Crystal record: Mg2SnPb3As4 (Pm)

Mg2SnPb3As4 was modelled from MgSn2As2 (R-3m; itself a constructed crystal) by replacing 75% of the Sn by Pb in an ordered pattern.

How was it computed?
The DFT code relaxed the cell in PBEsol, with the DFT code's soft PAW datasets, plane waves to 420 eV, Gaussian smearing of 0.1 eV. A copy was also relaxed with the hybrid HSE06 and the machine-learned potential MACE-MPA-0.

Computing times, on virtual CPUs of a shared Intel Xeon server
Method | k-points | One run
PBEsol | 8×5×4 | 4 min on 1 CPU
r2SCAN | 8×5×4 | 3.9 min on 1 CPU
HSE06 | 8×5×4 | 3.8 min on 8 CPUs
MACE-MPA-0 | n/a | under 1 s on 1 CPU
One run is the wall time to compute the 10-atom cell from scratch, at fixed geometry with those k-points, plus any analysis of its bands, orbitals and charges, which differs between methods.

HSE06 tends to make a metal's bands too wide and its moments too large, so a GGA is often nearer to measurement. The density of states is a broadened average over interpolated bands, and can be 20% or more from the value at the Fermi level itself.

What does the calculation predict?
Property | Method and value
Formation energy (eV/atom) | PBEsol gives −0.197, HSE06 gives −0.245, MACE-MPA-0 gives −0.188
Volume per atom (Å³) | PBEsol gives 25.30, HSE06 gives 26.25, MACE-MPA-0 gives 26.57
Bulk modulus (GPa) | MACE-MPA-0 gives 32
Density of states within 0.4 eV of E_F (states/eV per atom) | PBEsol gives 0.26, HSE06 gives 0.18
Shear modulus (GPa) | MACE-MPA-0 gives 15

It has no band gap in PBEsol, and the states at the Fermi level are mainly As p and Pb p. It has none in HSE06 either.

What is known of its stability?
At 0 K, PBEsol finds no imaginary vibration at the zone centre. Its PBEsol energy of mixing from MgSn2As2 and MgPb2As2 in the R-3m structure is +3 meV/atom.

Where are the atoms?
Monoclinic, Pm (No. 6), with a = 7.085 Å, b = 4.099 Å, c = 9.036 Å, β = 105.4°
Mg 1a (0.002, 0, 0.993), 1b (0.496, 1/2, 0.999)
As 1b (0.111, 1/2, 0.825), 1a (0.608, 0, 0.830), 1b (0.898, 1/2, 0.175), 1a (0.387, 0, 0.185)
Pb 1a (0.789, 0, 0.353), 1a (0.218, 0, 0.643), 1b (0.711, 1/2, 0.648)
Sn 1b (0.280, 1/2, 0.349)